Relaxed structures: R-3m NaN3(01-12) on P63/mmc InSe(0001)

6 cells of NaN3(01-12) on 8 of InSe(0001), with [2-1-10] along [1-100]; the film is strained by −1.8% and −2.1% in the plane and +2.5% along its normal. The learned potential PET-MAD placed the film on the substrate, for up to three pairs of terminations. DFT then relaxed up to 6 Å on each side of the interface, with the rest of the substrate held and the rest of the film rigid, and the same atoms of each slab alone.

The interface (48 In, 126 N, 42 Na and 48 Se atoms), relaxed in r2SCAN+rVV10:
264
Lattice="0 6.9726 0 -16.1025 0 0 0 0 57.6" pbc="T T F"
Se -16.096 2.33 7.131
Se -12.07 2.33 7.131
Se -8.045 2.33 7.131
Se -4.019 2.33 7.131
Se -14.083 5.816 7.131
Se -10.058 5.816 7.131
Se -6.032 5.816 7.131
Se -2.006 5.816 7.131
In -14.084 1.17 8.4
In -10.058 1.17 8.4
In -6.033 1.17 8.4
In -2.007 1.17 8.4
In -16.097 4.656 8.4
In -12.071 4.656 8.4
In -8.045 4.656 8.4
In -4.02 4.656 8.4
In -14.09 1.162 11.198
In -10.064 1.162 11.198
In -6.038 1.162 11.198
In -2.013 1.162 11.198
In -12.077 4.648 11.198
In -8.051 4.648 11.198
In -4.026 4.648 11.198
In 0 4.648 11.198
Se -12.077 2.324 12.466
Se -8.051 2.324 12.466
Se -4.026 2.324 12.466
Se 0 2.324 12.466
Se -14.09 5.81 12.466
Se -10.064 5.81 12.466
Se -6.038 5.81 12.466
Se -2.013 5.81 12.466
Se -14.09 1.162 15.595
Se -10.064 1.162 15.595
Se -6.038 1.162 15.595
Se -2.013 1.162 15.595
Se -12.077 4.648 15.595
Se -8.051 4.648 15.595
Se -4.026 4.648 15.595
Se 0 4.648 15.595
In -12.077 2.324 16.863
In -8.051 2.324 16.863
In -4.026 2.324 16.863
In 0 2.324 16.863
In -14.09 5.81 16.863
In -10.064 5.81 16.863
In -6.038 5.81 16.863
In -2.013 5.81 16.863
In -12.077 2.324 19.654
In -8.051 2.324 19.654
In -4.026 2.324 19.654
In 0 2.324 19.654
In -14.09 5.81 19.654
In -10.064 5.81 19.654
In -6.038 5.81 19.654
In -2.013 5.81 19.654
Se -14.09 1.162 20.921
Se -10.064 1.162 20.921
Se -6.038 1.162 20.921
Se -2.013 1.162 20.921
Se -12.077 4.648 20.921
Se -8.051 4.648 20.921
Se -4.026 4.648 20.921
Se 0 4.648 20.921
Se -12.077 2.324 24.05
Se -8.051 2.324 24.05
Se -4.026 2.324 24.05
Se 0 2.324 24.05
Se -14.09 5.81 24.05
Se -10.064 5.81 24.05
Se -6.038 5.81 24.05
Se -2.013 5.81 24.05
In -14.089 1.165 25.321
In -10.063 1.168 25.326
In -6.039 1.162 25.308
In -2.014 1.157 25.301
In -12.078 4.643 25.299
In -8.051 4.646 25.311
In -4.024 4.655 25.327
In -0.001 4.652 25.319
In -14.09 1.141 28.115
In -2.024 1.144 28.074
In -10.056 1.166 28.125
In -6.041 1.17 28.089
In -12.085 4.639 28.069
In -8.059 4.624 28.095
In -4.019 4.645 28.125
In -16.1 4.658 28.111
Se -4.016 2.316 29.344
Se -0.026 2.318 29.331
Se -10.08 5.798 29.33
Se -12.084 2.328 29.378
Se -8.032 2.321 29.395
Se -14.066 5.797 29.37
Se -6.058 5.815 29.35
Se -2.006 5.817 29.398
N -15.088 0.573 32.076
N -9.719 0.593 32.081
N -4.362 0.64 32.104
N -9.719 3.993 32.082
N -15.092 4.073 32.077
N -4.349 4.197 32.061
N -14.002 0.56 32.501
N -8.634 0.644 32.506
N -3.271 0.61 32.513
Na -11.313 2.305 32.513
Na -0.546 2.321 32.512
Na -5.909 2.42 32.497
N -14.005 4.072 32.499
N -8.635 4.078 32.503
N -3.268 4.122 32.493
Na -11.262 5.792 32.499
Na -0.568 5.809 32.497
Na -5.938 5.899 32.525
N -12.898 0.545 32.915
N -2.162 0.582 32.914
N -7.532 0.696 32.922
N -2.17 4.044 32.914
N -12.9 4.073 32.91
N -7.534 4.164 32.915
N -16.063 2.324 34.869
N -10.705 2.307 34.873
N -5.324 2.401 34.858
N -16.065 5.81 34.86
N -10.689 5.792 34.86
N -5.336 5.878 34.879
Na -12.345 0.59 35.364
Na -1.609 0.602 35.364
Na -6.977 0.675 35.367
N -15.028 2.346 35.415
N -9.671 2.375 35.416
N -4.294 2.383 35.412
Na -12.345 4.088 35.363
Na -1.61 4.087 35.363
Na -6.981 4.151 35.367
N -15.034 5.832 35.412
N -9.66 5.861 35.412
N -4.299 5.865 35.419
N -13.989 2.369 35.962
N -8.633 2.446 35.962
N -3.258 2.365 35.967
N -13.998 5.856 35.965
N -8.625 5.933 35.964
N -3.257 5.853 35.962
N -11.61 0.418 37.681
N -6.242 0.418 37.681
N -0.875 0.418 37.681
N -11.61 3.904 37.681
N -6.242 3.904 37.681
N -0.875 3.904 37.681
N -10.746 0.878 38.329
N -5.378 0.878 38.329
N -0.011 0.878 38.329
Na -13.428 2.615 38.324
Na -8.06 2.615 38.324
Na -2.693 2.615 38.324
N -10.746 4.364 38.329
N -5.378 4.364 38.329
N -0.011 4.364 38.329
Na -13.428 6.101 38.324
Na -8.06 6.101 38.324
Na -2.693 6.101 38.324
N -15.25 1.337 38.976
N -9.882 1.337 38.976
N -4.515 1.337 38.976
N -15.25 4.824 38.976
N -9.882 4.824 38.976
N -4.515 4.824 38.976
N -12.736 2.161 40.606
N -7.368 2.161 40.606
N -2.001 2.161 40.606
N -12.736 5.647 40.606
N -7.368 5.647 40.606
N -2.001 5.647 40.606
Na -14.554 0.871 41.249
Na -9.187 0.871 41.249
Na -3.819 0.871 41.249
Na -14.554 4.358 41.249
Na -9.187 4.358 41.249
Na -3.819 4.358 41.249
N -11.872 2.621 41.254
N -6.505 2.621 41.254
N -1.137 2.621 41.254
N -11.872 6.107 41.254
N -6.505 6.107 41.254
N -1.137 6.107 41.254
N -11.009 3.081 41.901
N -5.641 3.081 41.901
N -0.274 3.081 41.901
N -11.009 6.567 41.901
N -5.641 6.567 41.901
N -0.274 6.567 41.901
N -13.862 0.418 43.531
N -8.495 0.418 43.531
N -3.127 0.418 43.531
N -13.862 3.904 43.531
N -8.495 3.904 43.531
N -3.127 3.904 43.531
N -12.999 0.878 44.179
N -7.631 0.878 44.179
N -2.264 0.878 44.179
Na -15.681 2.615 44.174
Na -10.313 2.615 44.174
Na -4.946 2.615 44.174
N -12.999 4.364 44.179
N -7.631 4.364 44.179
N -2.264 4.364 44.179
Na -15.681 6.101 44.174
Na -10.313 6.101 44.174
Na -4.946 6.101 44.174
N -12.135 1.337 44.826
N -6.768 1.337 44.826
N -1.4 1.337 44.826
N -12.135 4.824 44.826
N -6.768 4.824 44.826
N -1.4 4.824 44.826
N -15.102 2.867 46.543
N -9.735 2.867 46.543
N -4.367 2.867 46.543
N -15.102 6.353 46.543
N -9.735 6.353 46.543
N -4.367 6.353 46.543
N -14.065 2.897 47.089
N -8.697 2.897 47.089
N -3.33 2.897 47.089
N -14.065 6.384 47.089
N -8.697 6.384 47.089
N -3.33 6.384 47.089
Na -11.38 1.161 47.151
Na -6.013 1.161 47.151
Na -0.645 1.161 47.151
Na -11.38 4.647 47.151
Na -6.013 4.647 47.151
Na -0.645 4.647 47.151
N -13.032 2.928 47.634
N -7.664 2.928 47.634
N -2.297 2.928 47.634
N -13.032 6.415 47.634
N -7.664 6.415 47.634
N -2.297 6.415 47.634
N -10.808 1.178 49.602
N -5.44 1.178 49.602
N -0.073 1.178 49.602
N -10.808 4.664 49.602
N -5.44 4.664 49.602
N -0.073 4.664 49.602
N -15.079 1.177 50.039
N -9.712 1.177 50.039
N -4.344 1.177 50.039
Na -12.438 2.921 49.993
Na -7.071 2.921 49.993
Na -1.703 2.921 49.993
N -15.079 4.663 50.039
N -9.712 4.663 50.039
N -4.344 4.663 50.039
Na -12.438 6.408 49.993
Na -7.071 6.408 49.993
Na -1.703 6.408 49.993
N -13.999 1.176 50.473
N -8.632 1.176 50.473
N -3.264 1.176 50.473
N -13.999 4.662 50.473
N -8.632 4.662 50.473
N -3.264 4.662 50.473

The strained slab of R-3m NaN3(01-12) alone (126 N and 42 Na atoms), relaxed in r2SCAN+rVV10:
168
Lattice="0 6.9726 0 -16.1025 0 0 0 0 32" pbc="T T F"
N -15.035 0.451 6.777
N -4.316 0.58 6.777
N -9.683 0.805 6.776
N -15.037 3.938 6.782
N -4.315 4.065 6.772
N -9.684 4.293 6.779
N -3.238 0.531 7.218
N -13.973 0.63 7.223
N -8.612 0.676 7.218
N -3.239 4.017 7.217
N -13.972 4.116 7.224
N -8.612 4.163 7.219
Na -0.505 2.224 7.271
Na -5.885 2.313 7.269
Na -11.252 2.53 7.272
Na -0.505 5.711 7.272
Na -5.884 5.798 7.266
Na -11.253 6.017 7.273
N -7.524 0.545 7.655
N -2.143 0.481 7.656
N -12.894 0.812 7.666
N -7.524 4.032 7.655
N -2.145 3.967 7.658
N -12.892 4.297 7.662
N -16.032 2.264 9.619
N -5.304 2.312 9.617
N -10.671 2.471 9.617
N -16.033 5.751 9.621
N -5.302 5.796 9.613
N -10.671 5.958 9.618
Na -6.956 0.591 10.117
Na -1.586 0.569 10.119
Na -12.326 0.737 10.124
Na -6.957 4.078 10.117
Na -1.587 4.055 10.119
Na -12.326 4.223 10.123
N -4.272 2.333 10.169
N -15.008 2.39 10.17
N -9.64 2.412 10.169
N -4.271 5.819 10.168
N -15.008 5.876 10.17
N -9.64 5.899 10.169
N -8.606 2.352 10.722
N -3.236 2.354 10.722
N -13.979 2.519 10.721
N -8.606 5.839 10.721
N -3.237 5.842 10.724
N -13.978 6.004 10.72
N -11.582 0.455 12.441
N -6.215 0.455 12.441
N -0.847 0.455 12.441
N -11.582 3.941 12.441
N -6.215 3.941 12.441
N -0.847 3.941 12.441
N -16.086 0.915 13.089
N -10.719 0.915 13.089
N -5.351 0.915 13.089
Na -13.4 2.652 13.084
Na -8.033 2.652 13.084
Na -2.665 2.652 13.084
N -16.086 4.402 13.089
N -10.719 4.402 13.089
N -5.351 4.402 13.089
Na -13.4 6.138 13.084
Na -8.033 6.138 13.084
Na -2.665 6.138 13.084
N -15.222 1.375 13.736
N -9.855 1.375 13.736
N -4.487 1.375 13.736
N -15.222 4.861 13.736
N -9.855 4.861 13.736
N -4.487 4.861 13.736
N -12.708 2.198 15.366
N -7.341 2.198 15.366
N -1.973 2.198 15.366
N -12.708 5.685 15.366
N -7.341 5.685 15.366
N -1.973 5.685 15.366
Na -14.527 0.909 16.009
Na -9.159 0.909 16.009
Na -3.792 0.909 16.009
N -11.845 2.659 16.014
N -6.477 2.659 16.014
N -1.11 2.659 16.014
Na -14.527 4.395 16.009
Na -9.159 4.395 16.009
Na -3.792 4.395 16.009
N -11.845 6.145 16.014
N -6.477 6.145 16.014
N -1.11 6.145 16.014
N -10.981 3.118 16.661
N -5.614 3.118 16.661
N -0.246 3.118 16.661
N -10.981 6.604 16.661
N -5.614 6.604 16.661
N -0.246 6.604 16.661
N -13.835 0.455 18.291
N -8.467 0.455 18.291
N -3.1 0.455 18.291
N -13.835 3.941 18.291
N -8.467 3.941 18.291
N -3.1 3.941 18.291
N -12.971 0.915 18.939
N -7.604 0.915 18.939
N -2.236 0.915 18.939
Na -15.653 2.652 18.934
Na -10.286 2.652 18.934
Na -4.918 2.652 18.934
N -12.971 4.402 18.939
N -7.604 4.402 18.939
N -2.236 4.402 18.939
Na -15.653 6.138 18.934
Na -10.286 6.138 18.934
Na -4.918 6.138 18.934
N -12.108 1.375 19.586
N -6.74 1.375 19.586
N -1.373 1.375 19.586
N -12.108 4.861 19.586
N -6.74 4.861 19.586
N -1.373 4.861 19.586
N -15.075 2.904 21.303
N -9.707 2.904 21.303
N -4.34 2.904 21.303
N -15.075 6.39 21.303
N -9.707 6.39 21.303
N -4.34 6.39 21.303
N -14.037 2.935 21.849
N -8.67 2.935 21.849
N -3.303 2.935 21.849
N -14.037 6.421 21.849
N -8.67 6.421 21.849
N -3.303 6.421 21.849
Na -11.353 1.198 21.911
Na -5.985 1.198 21.911
Na -0.618 1.198 21.911
Na -11.353 4.684 21.911
Na -5.985 4.684 21.911
Na -0.618 4.684 21.911
N -13.004 2.966 22.394
N -7.637 2.966 22.394
N -2.269 2.966 22.394
N -13.004 6.452 22.394
N -7.637 6.452 22.394
N -2.269 6.452 22.394
N -10.78 1.215 24.362
N -5.413 1.215 24.362
N -0.045 1.215 24.362
N -10.78 4.702 24.362
N -5.413 4.702 24.362
N -0.045 4.702 24.362
N -15.052 1.214 24.799
N -9.684 1.214 24.799
N -4.317 1.214 24.799
Na -12.411 2.959 24.753
Na -7.043 2.959 24.753
Na -1.675 2.959 24.753
N -15.052 4.7 24.799
N -9.684 4.7 24.799
N -4.317 4.7 24.799
Na -12.411 6.445 24.753
Na -7.043 6.445 24.753
Na -1.675 6.445 24.753
N -13.972 1.213 25.233
N -8.604 1.213 25.233
N -3.237 1.213 25.233
N -13.972 4.7 25.233
N -8.604 4.7 25.233
N -3.237 4.7 25.233
